Computed properties of Ta5W4 (P-3m1)

This crystal was built from V5W4 (P-3m1; itself a constructed crystal) by replacing V by Ta.

r2SCAN: meta-GGA DFT (our DFT code), gave the structure
HSE06: hybrid DFT (our DFT code), relaxed for itself

Computing times, on virtual CPUs of a shared AMD EPYC server
Method | k-points | One run
r2SCAN (our DFT code) | 8×8×4 | 42 s on 1 CPU
mBEEF (VASP) | 8×8×4 | not given
r2SCAN+SOC (our DFT code) | 8×8×4 | 43 s on 2 CPUs
HSE06 (our DFT code) | 8×8×4 | 48 s on 6 CPUs
HISS (our DFT code) | 8×8×4 | 52 s on 6 CPUs
One run is the wall time to compute the 9-atom cell from scratch, at fixed geometry with those k-points, plus any analysis of its bands, orbitals and charges, which differs between methods.

The resistivity is only the part that phonons cause in a perfect, ordered crystal, by the Boltzmann equation with harmonic phonons and no thermal expansion. In tests, half of 74 compounds measured 1.1 to 2 times r2SCAN's value, or 1.2 to 2.1 times PBEsol's, in part from their defects. A quarter measured more, carbides often several times as much, and a few about a third less than was computed. Spin-orbit coupling is left out, and can matter with Ta or W: in tests with Ta, W, Re, Ir and Pt, leaving it out put the resistivity 4 to 36% low. The mean over directions is the inverse of the mean conductivity, and is near a polycrystal's value. HSE06 tends to make a metal's bands too wide and its moments too large, so a GGA is often nearer to measurement.

The crystal is trigonal (P-3m1). Its primitive cell in extended XYZ format, in Å:
9
Lattice="4.589 0 0 -2.2945 3.9742 0 0 0 8.3587" pbc="T T T"
Ta 0 0 0
Ta 0 2.649 1.826
Ta 2.295 1.325 6.533
Ta 0 2.649 4.711
Ta 2.295 1.325 3.648
W 0 0 2.826
W 0 0 5.532
W 0 2.649 7.429
W 2.295 1.325 0.93

Formation energy (eV/atom): r2SCAN gives −0.095, HSE06 gives −0.099
Volume per atom (Å³): r2SCAN gives 16.94, HSE06 gives 16.93
Resistivity from phonons at 300 K (mean over directions), in μΩ cm: r2SCAN gives 10.1

It has no band gap in r2SCAN, and the states at the Fermi level are mainly Ta d and W d. It has none in HSE06 or HISS either.

At 0 K, r2SCAN finds no imaginary vibration in a supercell of 288 atoms.